Relaxed point defects in OsTe2Pt3Sb3As3 (P21)

Each is one defect in a periodic cell, named by the atoms that it adds and removes. Nearby atoms may have rearranged, and its site needn't be the most stable one. Unless it was free, the lattice is the bulk crystal's, which may come from another functional.

One Sb vacancy (As24Os8Pt24Sb23Te16, net moment 1 μB), relaxed in r2SCAN+rVV10:
95
Lattice="0.0408 0 12.5939 -12.5452 0 6.3219 -0.0612 -12.5882 -18.8908" pbc="T T T"
Te -0.796 -11.787 -16.512
Sb -3.971 -11.864 -14.933
Te -0.823 -10.253 -13.367
As -3.934 -10.239 -11.835
Pt -3.202 -12.572 -11.112
Pt -9.374 -12.534 -11.007
Pt -6.213 -9.568 -10.946
Sb -2.438 -8.706 -10.311
As -7.1 -11.812 -10.208
Te -0.804 -11.796 -10.21
As -5.603 -8.724 -8.651
Sb -3.964 -11.862 -8.63
Sb -10.189 -11.838 -8.52
Os -0.079 -6.326 -7.869
Pt -3.265 -9.399 -7.849
Pt -9.442 -9.447 -7.65
As -2.402 -7.067 -7.153
Sb -7.036 -10.243 -7.075
Te -0.821 -10.263 -7.04
As -3.939 -10.221 -5.504
Sb -5.575 -7.095 -5.478
As -10.212 -10.254 -5.329
Pt -3.171 -12.566 -4.813
Pt -3.179 -6.278 -4.818
Pt -9.349 -12.559 -4.708
Os -12.498 -9.477 -4.72
Pt -6.229 -9.538 -4.648
Sb -2.385 -8.7 -4.031
As -7.049 -11.869 -3.928
Sb -8.625 -8.701 -3.918
As -7.055 -5.574 -3.938
Te -0.785 -5.51 -3.915
Te -11.803 -8.651 -2.357
As -5.513 -8.723 -2.325
Sb -3.934 -5.574 -2.337
Sb -10.172 -11.842 -2.222
Sb -10.15 -5.573 -2.247
Pt -3.206 -9.399 -1.562
Pt -6.335 -6.396 -1.61
Os -0.055 -6.32 -1.573
Pt -3.232 -3.109 -1.54
Pt -9.388 -9.418 -1.432
As -2.369 -7.066 -0.855
Sb -6.988 -10.236 -0.763
Sb -6.999 -3.958 -0.788
As -8.616 -7.091 -0.728
Te -0.808 -3.973 -0.742
Te -11.727 -7.094 0.755
Sb -5.576 -7.123 0.833
As -3.931 -3.94 0.803
As -10.162 -10.212 0.894
As -10.226 -3.851 0.875
Pt -3.162 -6.283 1.477
Pt -9.349 -6.16 1.537
Os -12.438 -9.459 1.584
Os -12.51 -3.183 1.591
Pt -6.217 -3.251 1.652
Sb -2.393 -2.407 2.28
As -7.061 -5.604 2.352
Te -0.753 -5.509 2.377
Sb -8.612 -2.426 2.385
Te -11.711 -8.629 3.925
Te -11.792 -2.356 3.942
Sb -3.92 -5.573 3.955
Sb -10.142 -5.545 4.023
As -5.502 -2.425 3.977
Pt -6.326 -6.393 4.678
Pt -6.319 -0.09 4.692
Os -0.036 -0.032 4.731
Pt -9.382 -3.127 4.85
Pt -3.21 -3.109 4.752
As -2.357 -0.772 5.447
As -8.615 -7.103 5.475
Te -0.792 -3.975 5.549
Sb -6.984 -3.949 5.508
As -8.61 -0.784 5.539
Te -11.723 -7.112 7.054
As -3.912 -3.932 7.094
Te -11.732 -0.824 7.061
Sb -5.56 -0.778 7.146
As -10.16 -3.922 7.179
Pt -9.305 -6.256 7.859
Os -12.482 -3.179 7.889
Pt -6.2 -3.239 7.946
Sb -2.384 -2.408 8.581
Sb -8.604 -2.415 8.662
Te -11.768 -2.359 10.236
As -5.485 -2.424 10.272
Pt -6.307 -0.098 10.992
Os -0.025 -0.03 11.025
Pt -9.362 -3.138 11.139
As -2.339 -0.772 11.746
As -8.593 -0.803 11.828
Te -11.724 -0.822 13.365
Sb -5.508 -0.804 13.424
